Relaxed point defects in ScVO4 (I41/a)

Each is one defect in a periodic cell, named by the atoms that it adds and removes. Nearby atoms may have rearranged, and its site needn't be the most stable one. Unless it was free, the lattice is the bulk crystal's, which may come from another functional.

Li in place of one V atom (LiO128Sc32V31, charge -4), relaxed in r2SCAN:
192
Lattice="9.7023 9.7023 0 -9.7023 9.7023 0 0 9.7023 10.6206" pbc="T T T"
O -3.628 4.459 0.42
O -6.072 7.672 0.42
O -1.216 7.67 0.445
O 3.64 7.705 0.41
O -3.74 9.265 0.447
O 5.944 9.288 0.446
O -5.941 12.545 0.446
O 3.742 12.569 0.448
O -3.638 14.128 0.411
O 1.218 14.165 0.446
O -1.132 2.845 0.458
O 1.183 4.392 0.511
O 1.058 9.234 0.477
O -8.568 9.286 0.457
O -1.056 12.6 0.478
O -1.183 17.443 0.512
Sc 0.001 1.214 1.311
V -2.391 3.656 1.337
Sc -4.85 6.065 1.327
Sc 4.852 6.065 1.328
V -2.442 8.525 1.319
V 2.359 8.456 1.303
Sc -4.81 10.928 1.286
Sc 0.001 10.917 1.345
Sc 4.811 10.905 1.286
V 2.443 13.309 1.319
V -2.357 13.377 1.305
V 2.393 18.176 1.336
Sc 0.012 6.025 1.369
V 7.242 8.559 1.353
V -7.241 13.274 1.351
Sc -0.011 15.809 1.369
O 3.178 9.734 2.145
O -3.176 12.098 2.144
O -1.651 4.955 2.208
O 1.63 7.156 2.209
O -3.243 7.287 2.235
O -6.455 9.7 2.209
O -1.629 9.783 2.198
O -8.019 11.974 2.178
O 1.632 12.05 2.199
O 6.456 12.133 2.21
O 3.245 14.546 2.235
O -6.49 14.555 2.246
O -1.627 14.677 2.21
O 1.653 16.878 2.208
O -3.211 16.978 2.246
O -1.682 19.561 2.18
O 8.938 12.14 3.037
O 0.767 19.396 3.036
O 4.045 7.187 3.06
O -0.801 7.261 3.097
O 0.791 9.722 3.13
O -4.04 9.819 3.08
O 5.611 9.768 3.081
O 4.042 12.012 3.082
O -5.609 12.063 3.083
O -0.789 12.112 3.13
O -4.044 14.644 3.06
O 0.803 14.573 3.098
O 5.648 14.665 3.077
O 4.056 16.87 3.076
O 0.748 4.787 3.231
O -0.747 17.047 3.231
V -4.842 8.488 3.886
V 4.827 8.48 3.927
V 4.844 13.345 3.886
V -4.825 13.352 3.928
Sc -2.434 6.114 4.008
V -0.039 8.497 4.03
Sc 2.452 10.876 3.982
Sc -2.451 10.956 3.981
V 0.041 13.336 4.032
Sc -7.314 15.672 3.996
Sc 2.435 15.719 4.008
Sc -2.387 15.863 3.997
Sc 2.368 20.506 4.05
Sc -2.367 20.732 4.051
V 0.058 18.331 4.196
V -0.056 22.907 4.197
O 3.523 9.227 4.801
O -3.52 12.606 4.802
O 6.085 12.63 4.812
O 3.611 14.068 4.847
O 6.092 17.467 4.847
O 3.619 18.906 4.811
O 1.205 7.62 4.877
O -1.315 9.351 4.851
O 1.317 12.482 4.852
O -6.059 14.108 4.863
O -1.203 14.213 4.879
O 8.487 14.385 4.931
O 1.219 17.152 4.93
O -3.642 17.427 4.863
O -1.342 19.064 4.91
O 1.345 22.174 4.909
O 1.225 19.531 5.52
O -1.223 21.708 5.52
O -3.538 15.004 5.747
O -6.163 16.532 5.748
O -1.329 6.989 5.767
O 1.224 10.061 5.754
O -3.61 10.194 5.795
O -6.052 11.648 5.755
O 3.613 11.638 5.796
O -1.221 11.772 5.755
O 1.331 14.845 5.767
O -8.374 14.925 5.8
O 6.113 15.041 5.76
O 3.591 16.495 5.76
O -1.326 16.61 5.8
O -3.648 19.888 5.754
V -0.022 6.062 6.528
V 0.023 15.771 6.529
Sc 2.327 18.185 6.544
Sc -2.325 23.055 6.544
V 0.002 10.917 6.638
Sc -2.388 13.403 6.626
V -4.85 15.768 6.599
Sc -7.312 18.133 6.626
Sc 7.217 18.23 6.65
Li 0 20.618 6.637
Sc 2.488 13.306 6.65
V 4.852 15.768 6.677
Sc -2.434 18.293 6.732
V -4.846 20.596 6.749
V 4.85 20.641 6.748
Sc 2.436 22.945 6.733
O -0.854 9.695 7.521
O 0.857 12.139 7.522
O -3.926 12.246 7.51
O -5.577 14.506 7.515
O -0.721 14.528 7.482
O 4.088 14.456 7.528
O -8.979 17.008 7.481
O -4.123 17.029 7.515
O 0.732 16.971 7.521
O 5.616 17.08 7.528
O -5.775 19.29 7.51
O 4.01 19.291 7.476
O -4.007 21.947 7.476
O -0.73 24.268 7.522
O -1.089 19.396 7.758
O 1.09 21.842 7.758
O -3.468 19.403 8.344
O 3.469 21.836 8.345
O 1.565 9.601 8.425
O 3.297 12.121 8.398
O -1.564 12.234 8.425
O -3.151 14.528 8.429
O 6.512 14.56 8.413
O -6.55 17.008 8.429
O 3.192 16.976 8.413
O 1.555 19.275 8.368
O 6.407 19.416 8.398
O -1.554 21.964 8.368
O 1.69 14.439 8.474
O -1.712 17.001 8.464
O 8.013 17.098 8.475
O 1.714 24.237 8.465
V -2.287 20.562 9.079
V 2.289 20.677 9.08
V 2.42 10.877 9.244
V -2.419 10.958 9.245
Sc -0.113 18.251 9.226
Sc 0.114 22.987 9.226
Sc -4.801 13.351 9.269
Sc 0.041 13.368 9.295
V 2.437 15.743 9.348
Sc -4.9 18.185 9.268
Sc 4.756 18.232 9.28
Sc 9.662 18.168 9.295
Sc -4.754 23.006 9.279
V -2.436 25.496 9.349
V -2.428 15.759 9.39
V 2.429 25.479 9.39
O 3.573 19.871 10.045
O -3.572 21.366 10.044
O 1.196 11.707 10.146
O 8.508 19.83 10.146
O -1.097 14.958 10.195
O 3.729 14.96 10.216
O 1.148 16.527 10.193
O -3.748 16.563 10.199
O 5.973 16.574 10.216
O -6.047 19.817 10.177
O -1.223 19.854 10.24
O 1.225 21.385 10.241
O 6.048 21.421 10.179
O -1.147 24.712 10.194
O 3.749 24.674 10.199
O 1.097 26.281 10.195

Li in place of one V atom (LiO64Sc16V15, charge +4, atomic moments summing to 1.7 μB), loosely relaxed in HSE06:
96
Lattice="-9.7023 0 0 0 -9.7023 0 -4.8512 -4.8512 10.6206" pbc="T T T"
O -8.501 -5.299 0.427
O -3.533 -5.133 0.356
O -1.12 -2.093 0.362
O -3.631 -0.365 0.408
O -5.965 -6.82 0.504
O -1.077 -6.84 0.506
O -6.021 -1.96 0.491
O -8.492 -0.454 0.481
V -2.472 -1.402 1.149
Sc -9.618 -8.489 1.316
Sc -4.813 -8.498 1.34
V -7.26 -6.062 1.335
V -2.366 -6.09 1.321
Sc -4.853 -3.618 1.334
Sc -9.604 -3.691 1.352
V -7.252 -1.224 1.403
O -1.49 -9.888 2.139
O -6.456 -9.616 2.189
O -8.032 -7.301 2.239
O -3.184 -7.297 2.228
O -1.602 -4.854 2.204
O -6.475 -4.771 2.166
O -3.142 -2.516 2.21
O -8.049 -2.473 2.313
O -4.045 -9.682 3.078
O -8.873 -9.559 3.081
O -5.572 -7.333 3.117
O -8.886 -4.897 3.107
O -4.047 -4.813 3.104
O -5.604 -2.479 3.089
O -10.509 -7.436 3.192
O -10.419 -2.583 3.152
V -10.172 -10.641 3.482
Sc -7.186 -8.463 3.895
Sc -7.215 -3.729 3.878
V -4.864 -10.913 3.984
Sc -2.61 -8.432 3.991
V -9.699 -6.155 3.994
V -4.811 -6.061 3.987
Sc -2.404 -3.718 4.032
O -11.225 -10.141 4.66
O -6.162 -10.187 4.834
O -6.127 -5.304 4.808
O -3.636 -11.763 4.859
O -3.606 -6.836 4.937
O -10.961 -5.446 4.904
O -8.538 -6.976 4.995
O -8.767 -11.021 5.064
O -8.539 -9.903 5.712
O -3.741 -9.296 5.714
O -8.445 -4.244 5.662
O -6.215 -7.74 5.78
O -3.563 -4.443 5.772
O -10.978 -2.872 5.775
O -6.149 -2.921 5.78
O -11.16 -8.019 5.996
Sc -12.263 -10.935 6.528
Li -9.207 -8.202 6.477
Sc -7.237 -5.881 6.548
V -4.834 -3.664 6.629
V -4.934 -8.483 6.65
V -9.703 -3.598 6.652
Sc -7.111 -11.058 6.819
O -10.951 -9.052 6.784
Sc -12.142 -6.029 6.752
O -4.083 -12.082 7.509
O -8.928 -12.043 7.536
O -10.403 -4.942 7.492
O -5.575 -4.935 7.511
O -5.642 -9.764 7.551
O -4.205 -7.244 7.604
O -8.43 -7.106 7.788
O -7.103 -7.374 8.307
O -11.328 -11.985 8.382
O -8.257 -9.787 8.425
O -12.796 -9.727 8.371
O -12.854 -4.88 8.426
O -7.993 -4.733 8.409
O -6.438 -12.061 8.529
O -11.309 -7.143 8.465
V -12.066 -13.284 9.259
Sc -4.738 -10.91 9.279
V -12.064 -8.463 9.288
Sc -9.676 -5.994 9.324
V -7.212 -13.331 9.402
Sc -9.674 -11.056 9.408
Sc -4.693 -6.019 9.389
V -7.501 -8.753 9.524
O -10.798 -14.033 10.128
O -10.765 -9.268 10.071
O -5.998 -9.281 10.068
O -5.917 -14.145 10.196
O -13.313 -12.557 10.178
O -13.328 -7.742 10.222
O -8.46 -12.489 10.294
O -8.524 -7.582 10.369

Li in place of one V atom (LiO64Sc16V15, charge +3, atomic moments summing to 0.8 μB), loosely relaxed in HSE06:
96
Lattice="-9.7023 0 0 0 -9.7023 0 -4.8512 -4.8512 10.6206" pbc="T T T"
O -3.556 -5.164 0.341
O -8.547 -5.305 0.441
O -1.128 -2.059 0.396
O -8.474 -0.447 0.445
O -3.606 -0.399 0.43
O -5.981 -6.824 0.503
O -1.103 -6.835 0.494
O -6.02 -1.957 0.504
Sc -9.63 -8.496 1.335
Sc -4.816 -8.503 1.347
V -7.286 -6.065 1.331
V -2.377 -6.082 1.321
Sc -9.629 -3.677 1.339
Sc -4.844 -3.618 1.337
V -2.396 -1.293 1.268
V -7.257 -1.219 1.395
O -6.491 -4.773 2.149
O -1.478 -9.849 2.227
O -6.449 -9.635 2.212
O -3.168 -7.309 2.217
O -1.608 -4.836 2.196
O -3.131 -2.511 2.207
O -8.021 -7.303 2.253
O -8.059 -2.471 2.292
O -4.007 -9.671 3.043
O -8.875 -9.57 3.007
O -5.558 -7.355 3.134
O -8.892 -4.88 3.115
O -4.049 -4.84 3.088
O -5.595 -2.519 3.077
O -10.493 -7.412 3.199
O -10.411 -2.576 3.18
V -9.966 -10.732 3.718
V -4.813 -10.933 3.924
Sc -7.208 -3.722 3.87
Sc -7.226 -8.541 3.952
Sc -2.552 -8.462 3.972
V -9.686 -6.138 4.012
V -4.807 -6.087 3.992
Sc -2.422 -3.714 4.015
O -11.159 -10.127 4.71
O -3.599 -11.752 4.838
O -6.041 -10.207 4.811
O -6.133 -5.306 4.797
O -3.571 -6.842 4.921
O -10.955 -5.429 4.918
O -8.64 -11.051 5.026
O -8.533 -6.952 5.01
O -8.355 -9.74 5.541
O -3.712 -9.285 5.72
O -8.446 -4.231 5.66
O -6.18 -7.734 5.778
O -3.586 -4.442 5.762
O -11.006 -2.875 5.775
O -6.153 -2.925 5.778
O -11.17 -8.009 6.038
Sc -12.273 -10.932 6.531
Sc -7.241 -5.884 6.525
Li -9.145 -8.387 6.59
V -4.851 -3.667 6.633
V -9.719 -3.592 6.638
Sc -7.191 -11.033 6.742
V -4.919 -8.497 6.653
Sc -12.136 -6.018 6.752
O -11.018 -9.026 6.859
O -4.105 -12.075 7.499
O -8.966 -12.042 7.536
O -5.686 -9.766 7.522
O -10.4 -4.927 7.495
O -5.59 -4.944 7.517
O -4.199 -7.249 7.614
O -8.444 -7.087 7.766
O -7.13 -7.368 8.295
O -11.354 -11.98 8.396
O -8.315 -9.779 8.379
O -12.865 -9.736 8.361
O -12.867 -4.855 8.416
O -7.991 -4.733 8.42
O -6.479 -12.051 8.508
O -11.324 -7.098 8.486
V -12.078 -13.279 9.278
Sc -4.775 -10.899 9.267
V -12.094 -8.455 9.251
Sc -9.675 -5.992 9.333
V -7.213 -13.322 9.401
Sc -9.692 -11.065 9.411
Sc -4.708 -6.011 9.393
V -7.542 -8.752 9.493
O -10.828 -9.276 10.039
O -10.799 -14.039 10.135
O -6.03 -9.264 10.063
O -5.915 -14.132 10.207
O -13.33 -12.547 10.182
O -13.34 -7.749 10.212
O -8.485 -12.513 10.284
O -8.625 -7.66 10.292

Li in place of one V atom (LiO64Sc16V15, charge +2), loosely relaxed in HSE06:
96
Lattice="-9.7023 0 0 0 -9.7023 0 -4.8512 -4.8512 10.6206" pbc="T T T"
O -8.514 -5.276 0.411
O -1.19 -2.005 0.398
O -5.979 -6.825 0.519
O -1.107 -6.848 0.513
O -3.658 -5.291 0.525
O -6.038 -1.983 0.523
O -3.719 -0.452 0.517
O -8.594 -0.429 0.51
V -7.273 -6.029 1.337
Sc -9.702 -3.64 1.305
Sc -4.848 -3.636 1.316
V -2.423 -1.247 1.332
Sc -9.699 -8.489 1.391
Sc -4.848 -8.49 1.368
V -2.395 -6.099 1.372
V -7.303 -1.18 1.369
O -1.633 -9.706 2.215
O -6.523 -9.6 2.21
O -3.175 -7.38 2.218
O -8.065 -7.272 2.225
O -6.508 -4.736 2.173
O -3.189 -2.54 2.172
O -1.606 -4.883 2.287
O -8.089 -2.396 2.286
O -4.128 -9.688 3.134
O -5.574 -7.295 3.129
O -8.897 -4.758 3.1
O -4.074 -4.81 3.147
O -10.502 -2.523 3.087
O -5.621 -2.464 3.149
O -8.903 -9.564 3.254
O -10.494 -7.416 3.26
V -9.706 -10.959 3.948
Sc -2.552 -8.539 3.978
Sc -7.146 -8.441 3.969
V -4.807 -6.052 4.047
V -9.694 -6.022 3.959
Sc -2.424 -3.654 3.988
Sc -7.277 -3.618 3.991
V -4.896 -10.925 4.056
O -10.947 -10.146 4.828
Li -9.693 -8.478 4.797
O -8.491 -11.662 4.909
O -3.573 -11.719 4.864
O -6.193 -10.144 4.885
O -8.468 -6.849 4.854
O -3.525 -6.835 4.888
O -10.915 -5.328 4.915
O -6.128 -5.265 4.861
O -3.661 -9.306 5.744
O -6.057 -7.686 5.744
O -8.409 -4.396 5.774
O -3.615 -4.427 5.796
O -10.995 -2.886 5.772
O -6.087 -2.853 5.795
O -8.386 -9.217 5.996
O -11.075 -7.796 5.972
Sc -12.221 -10.985 6.562
Sc -7.181 -5.994 6.563
V -9.702 -3.638 6.635
Sc -7.293 -10.923 6.747
V -4.857 -8.492 6.68
Sc -12.118 -6.057 6.747
V -4.85 -3.639 6.68
O -10.439 -8.689 6.843
O -9.059 -8.353 6.871
O -8.958 -12.087 7.542
O -4.05 -12.063 7.543
O -10.448 -4.89 7.543
O -5.647 -4.921 7.543
O -5.612 -9.763 7.562
O -4.099 -7.223 7.566
O -12.72 -9.658 8.302
O -6.716 -7.334 8.286
O -6.486 -12.12 8.446
O -11.333 -11.966 8.426
O -8.07 -5.008 8.426
O -12.917 -4.864 8.447
O -8.092 -9.891 8.539
O -11.303 -7.093 8.525
V -7.265 -13.418 9.271
V -12.135 -13.262 9.268
Sc -4.859 -10.899 9.333
V -7.334 -8.548 9.31
V -12.071 -8.434 9.301
Sc -4.831 -6.07 9.34
Sc -9.632 -11.034 9.458
Sc -9.77 -5.948 9.454
O -10.792 -9.277 10.082
O -8.617 -7.703 10.09
O -10.903 -14.05 10.195
O -6.018 -14.131 10.18
O -8.497 -12.628 10.2
O -13.378 -12.548 10.18
O -6.008 -9.265 10.191
O -13.379 -7.71 10.196

Li in place of one V atom (LiO64Sc16V15, charge +1, atomic moments summing to 0.8 μB), loosely relaxed in HSE06:
96
Lattice="-9.7023 0 0 0 -9.7023 0 -4.8512 -4.8512 10.6206" pbc="T T T"
O -1.171 -1.975 0.396
O -6.008 -6.813 0.453
O -1.136 -6.792 0.507
O -8.505 -5.253 0.485
O -3.641 -5.24 0.487
O -6.002 -1.961 0.469
O -8.62 -0.398 0.532
O -3.727 -0.416 0.489
Sc -4.854 -8.458 1.327
Sc -9.685 -3.599 1.296
Sc -4.828 -3.59 1.315
V -7.305 -1.201 1.318
V -2.402 -1.158 1.305
Sc -9.716 -8.432 1.36
V -7.26 -6.045 1.354
V -2.387 -6.004 1.375
O -6.546 -9.649 2.204
O -1.655 -9.594 2.184
O -8.052 -7.328 2.206
O -3.204 -7.269 2.228
O -6.448 -4.786 2.212
O -1.599 -4.728 2.222
O -8.031 -2.465 2.208
O -3.156 -2.428 2.175
O -5.628 -7.31 3.043
O -4.138 -9.61 3.125
O -8.877 -4.825 3.142
O -4.031 -4.699 3.11
O -5.599 -2.459 3.118
O -10.439 -2.384 3.131
O -10.459 -7.285 3.202
O -8.934 -9.594 3.362
Sc -7.148 -8.454 3.928
V -4.851 -5.997 3.893
V -4.875 -10.895 4.012
Sc -2.553 -8.443 3.978
Sc -7.239 -3.613 3.98
Sc -2.406 -3.564 3.983
V -9.704 -10.925 4.147
V -9.662 -6.023 4.067
O -3.566 -11.633 4.847
O -3.68 -6.741 4.838
O -6.11 -5.281 4.821
O -8.387 -11.768 4.897
O -6.177 -10.149 4.871
O -11.034 -10.014 4.873
O -10.954 -5.226 4.889
Li -9.729 -8.471 5.045
O -8.467 -6.967 4.956
O -6.114 -7.735 5.731
O -11.176 -7.497 5.656
O -8.418 -4.505 5.731
O -10.888 -2.756 5.729
O -3.632 -9.201 5.775
O -3.558 -4.338 5.816
O -6.05 -2.883 5.779
O -8.625 -9.562 6.086
Sc -12.096 -10.842 6.613
Sc -7.135 -6.014 6.553
V -9.678 -3.673 6.591
Sc -7.239 -10.995 6.725
V -4.882 -8.475 6.683
Sc -12.164 -6.01 6.71
V -4.81 -3.604 6.711
O -9.561 -8.953 6.957
O -4.026 -12.022 7.544
O -10.361 -9.938 7.521
O -5.601 -9.788 7.524
O -10.472 -4.883 7.51
O -5.612 -4.929 7.532
O -8.854 -12.246 7.552
O -4.115 -7.194 7.561
O -6.7 -7.342 8.253
O -6.441 -12.143 8.427
O -11.334 -12.044 8.434
O -12.848 -9.692 8.418
O -11.235 -7.2 8.388
O -8.065 -5.058 8.418
O -12.916 -4.868 8.475
O -7.966 -9.902 8.562
V -7.309 -13.404 9.236
V -12.141 -13.269 9.311
Sc -9.677 -10.921 9.336
Sc -4.834 -10.871 9.308
V -7.295 -8.537 9.318
V -12.057 -8.436 9.28
Sc -4.845 -6.036 9.326
Sc -9.769 -5.969 9.414
O -8.603 -7.689 10.068
O -10.903 -14.078 10.211
O -6.064 -14.106 10.173
O -8.517 -12.597 10.153
O -13.41 -12.524 10.185
O -10.833 -9.238 10.168
O -5.924 -9.21 10.167
O -13.314 -7.638 10.172

Li in place of one V atom (LiO64Sc16V15), loosely relaxed in HSE06:
96
Lattice="-9.7023 0 0 0 -9.7023 0 -4.8512 -4.8512 10.6206" pbc="T T T"
O -1.161 -1.971 0.404
O -6.013 -6.828 0.46
O -1.174 -6.781 0.461
O -8.499 -5.267 0.51
O -3.636 -5.248 0.493
O -6.006 -1.977 0.462
O -8.617 -0.406 0.527
O -3.733 -0.425 0.488
Sc -9.732 -8.426 1.324
Sc -9.687 -3.612 1.31
Sc -4.827 -3.595 1.331
V -7.318 -1.229 1.316
V -2.392 -1.143 1.302
Sc -4.865 -8.477 1.356
V -7.269 -6.084 1.376
V -2.381 -6.001 1.387
O -6.558 -9.693 2.214
O -1.656 -9.571 2.167
O -8.06 -7.393 2.182
O -3.253 -7.242 2.237
O -6.438 -4.824 2.233
O -1.612 -4.683 2.19
O -8.041 -2.513 2.191
O -3.162 -2.404 2.175
O -5.687 -7.339 3.036
O -10.496 -7.193 3.035
O -4.146 -9.593 3.123
O -4.033 -4.677 3.104
O -5.608 -2.472 3.116
O -10.44 -2.352 3.146
O -8.888 -4.916 3.201
O -8.944 -9.639 3.359
V -4.9 -5.989 3.836
V -4.878 -10.885 3.987
Sc -7.204 -8.478 3.956
Sc -2.491 -8.338 4.017
Sc -7.275 -3.653 3.983
Sc -2.416 -3.51 3.98
V -9.773 -6.079 4.121
V -9.715 -10.922 4.196
O -3.57 -11.597 4.843
O -3.784 -6.718 4.832
O -6.14 -5.3 4.804
O -8.37 -11.796 4.898
O -6.172 -10.162 4.873
O -11.03 -9.96 4.896
O -10.913 -4.972 4.875
O -8.516 -7.009 4.959
Li -9.81 -8.452 5.336
O -11.165 -7.338 5.45
O -6.149 -7.75 5.741
O -10.869 -2.632 5.748
O -3.63 -9.166 5.784
O -8.378 -4.512 5.762
O -3.562 -4.317 5.809
O -6.023 -2.911 5.787
O -8.568 -9.61 6.096
V -9.687 -3.672 6.548
Sc -12.086 -10.799 6.61
Sc -12.087 -6.059 6.563
Sc -7.138 -6.026 6.556
Sc -7.206 -11.047 6.722
V -4.893 -8.467 6.685
V -4.787 -3.611 6.737
O -9.457 -8.979 7.032
O -8.838 -12.29 7.55
O -4.008 -11.995 7.535
O -5.585 -9.801 7.527
O -4.11 -7.192 7.547
O -5.615 -4.953 7.531
O -10.461 -4.867 7.488
O -10.318 -9.941 7.558
O -6.685 -7.365 8.255
O -6.413 -12.176 8.41
O -12.818 -9.68 8.424
O -11.206 -7.206 8.383
O -8.062 -5.098 8.433
O -11.327 -12.04 8.454
O -12.921 -4.837 8.461
O -7.924 -9.956 8.594
V -7.315 -13.421 9.218
V -12.142 -13.271 9.311
Sc -4.825 -10.871 9.293
V -7.284 -8.558 9.319
V -12.027 -8.427 9.287
Sc -4.832 -6.046 9.303
Sc -9.669 -10.938 9.35
Sc -9.768 -5.971 9.414
O -8.516 -12.619 10.14
O -8.593 -7.707 10.063
O -10.908 -14.092 10.215
O -6.072 -14.12 10.165
O -13.428 -12.52 10.175
O -10.817 -9.247 10.184
O -5.894 -9.196 10.162
O -13.299 -7.635 10.165

Li in place of one V atom (LiO64Sc16V15, charge -1, atomic moments summing to 0.8 μB), loosely relaxed in HSE06:
96
Lattice="-9.7023 0 0 0 -9.7023 0 -4.8512 -4.8512 10.6206" pbc="T T T"
O -8.472 -0.467 0.424
O -3.633 -0.42 0.432
O -1.194 -6.857 0.491
O -6.074 -6.803 0.465
O -8.62 -5.281 0.487
O -3.772 -5.279 0.5
O -5.936 -1.996 0.499
O -1.082 -1.986 0.517
Sc -9.678 -8.527 1.314
Sc -4.873 -8.493 1.338
V -7.352 -6.068 1.347
V -2.452 -6.034 1.33
V -7.244 -1.267 1.326
V -2.386 -1.214 1.324
Sc -9.681 -3.61 1.37
Sc -4.811 -3.622 1.376
O -6.496 -4.804 2.136
O -6.492 -9.683 2.199
O -1.666 -9.605 2.158
O -3.199 -7.292 2.229
O -1.623 -4.791 2.193
O -8.017 -2.549 2.174
O -3.173 -2.457 2.235
O -8.087 -7.352 2.25
O -8.939 -9.761 3.013
O -4.071 -9.665 3.055
O -5.602 -7.376 3.119
O -4.038 -4.79 3.111
O -5.617 -2.541 3.108
O -10.488 -7.414 3.243
O -8.891 -4.881 3.153
O -10.423 -2.431 3.19
V -4.85 -10.944 3.927
Sc -2.501 -8.535 3.937
Sc -7.353 -8.625 4.028
V -4.793 -6.108 3.958
Sc -7.265 -3.733 4.016
Sc -2.374 -3.619 3.982
V -9.647 -10.848 4.125
V -9.646 -6.153 4.05
O -3.6 -11.716 4.836
O -6.112 -10.229 4.787
O -11.066 -10.137 4.799
O -3.52 -6.846 4.849
O -6.052 -5.361 4.833
O -10.903 -5.416 4.95
O -8.486 -2.27 4.897
O -8.481 -6.997 4.986
O -8.465 -9.614 5.474
O -3.752 -9.298 5.714
O -11.014 -2.865 5.743
O -6.08 -7.779 5.826
O -8.358 -4.54 5.805
O -3.543 -4.398 5.759
O -6.116 -2.927 5.77
O -11.218 -7.966 6.117
Sc -12.272 -10.94 6.55
Sc -7.387 -10.925 6.531
Li -9.18 -8.339 6.545
V -9.632 -3.594 6.529
V -4.838 -3.657 6.629
V -4.867 -8.508 6.752
Sc -7.238 -6.106 6.778
Sc -12.103 -5.934 6.751
O -11.161 -8.921 7.012
O -4.119 -12.052 7.499
O -8.979 -12.045 7.496
O -5.755 -9.805 7.485
O -3.898 -7.234 7.542
O -5.552 -4.927 7.518
O -10.394 -4.772 7.495
O -8.613 -7.144 7.785
O -13.028 -9.718 8.309
O -8.296 -9.725 8.337
O -11.365 -11.877 8.415
O -6.258 -7.246 8.433
O -12.866 -4.761 8.405
O -6.534 -12.06 8.493
O -11.32 -6.928 8.511
O -7.953 -4.773 8.478
V -12.134 -8.375 9.076
V -7.413 -8.422 9.122
Sc -9.571 -6.072 9.241
V -12.085 -13.211 9.289
Sc -4.913 -10.841 9.269
Sc -4.764 -6.065 9.298
V -7.219 -13.298 9.425
Sc -9.653 -10.982 9.387
O -10.895 -9.232 9.859
O -6.197 -9.283 10.038
O -10.836 -14.02 10.136
O -13.336 -7.756 10.139
O -5.898 -14.126 10.191
O -13.377 -12.518 10.188
O -8.554 -12.526 10.262
O -8.456 -7.711 10.259

Li in place of one V atom (LiO64Sc16V15, charge -2), relaxed in HSE06:
96
Lattice="-9.7023 0 0 0 -9.7023 0 -4.8512 -4.8512 10.6206" pbc="T T T"
O -8.459 -0.481 0.42
O -3.625 -0.415 0.442
O -1.194 -6.87 0.496
O -6.078 -6.799 0.466
O -8.603 -5.292 0.498
O -3.782 -5.277 0.504
O -5.908 -2.006 0.492
O -1.06 -1.995 0.511
Sc -9.67 -8.529 1.311
V -2.447 -6.022 1.327
Sc -9.657 -3.61 1.336
V -7.22 -1.273 1.311
V -2.357 -1.199 1.321
Sc -4.862 -8.487 1.354
V -7.339 -6.063 1.364
Sc -4.779 -3.603 1.398
O -6.466 -4.792 2.137
O -6.483 -9.686 2.189
O -1.655 -9.599 2.164
O -8.086 -7.361 2.244
O -1.611 -4.776 2.175
O -8.002 -2.551 2.157
O -3.15 -2.426 2.246
O -3.189 -7.257 2.253
O -8.937 -9.756 3.022
O -4.062 -9.624 3.094
O -5.618 -7.359 3.095
O -8.868 -4.874 3.137
O -4.021 -4.747 3.112
O -5.598 -2.512 3.108
O -10.469 -7.401 3.241
O -10.404 -2.423 3.195
V -4.839 -10.913 3.945
V -4.805 -6.082 3.921
Sc -7.369 -8.618 4.049
V -9.628 -6.138 4.043
Sc -7.249 -3.712 4.019
Sc -2.365 -3.594 4.008
V -9.653 -10.836 4.137
Sc -2.467 -8.48 4.051
O -6.136 -10.219 4.783
O -11.075 -10.133 4.807
O -3.57 -6.815 4.841
O -6.053 -5.347 4.815
O -3.597 -11.683 4.857
O -10.895 -5.385 4.922
O -8.468 -2.252 4.892
O -8.444 -6.961 4.962
O -8.49 -9.59 5.494
O -3.805 -9.279 5.732
O -10.997 -2.842 5.746
O -6.098 -7.774 5.826
O -8.353 -4.531 5.8
O -3.522 -4.391 5.757
O -6.107 -2.925 5.766
O -11.22 -7.907 6.069
Sc -7.405 -10.921 6.52
V -9.639 -3.595 6.529
Sc -12.266 -10.832 6.604
Li -9.409 -8.408 6.621
V -4.824 -3.669 6.624
Sc -12.063 -6.024 6.709
V -4.913 -8.51 6.784
Sc -7.252 -6.126 6.767
O -11.247 -8.951 7.07
O -8.979 -12.051 7.502
O -4.126 -12.077 7.512
O -5.809 -9.829 7.477
O -3.887 -7.253 7.54
O -5.548 -4.949 7.501
O -10.385 -4.779 7.485
O -8.601 -7.184 7.788
O -13.128 -9.776 8.341
O -11.368 -11.889 8.422
O -8.303 -9.749 8.357
O -6.233 -7.288 8.406
O -12.856 -4.787 8.404
O -6.548 -12.096 8.5
O -11.297 -6.916 8.497
O -7.955 -4.801 8.484
V -12.114 -8.409 8.967
V -7.421 -8.438 9.109
Sc -9.571 -6.09 9.241
V -12.093 -13.232 9.281
Sc -4.93 -10.869 9.268
Sc -4.73 -6.101 9.278
V -7.226 -13.325 9.437
Sc -9.666 -10.997 9.382
O -10.906 -9.255 9.791
O -6.202 -9.295 10.038
O -10.835 -14.024 10.136
O -13.306 -7.771 10.08
O -5.899 -14.149 10.195
O -13.384 -12.541 10.187
O -8.556 -12.533 10.275
O -8.442 -7.713 10.26
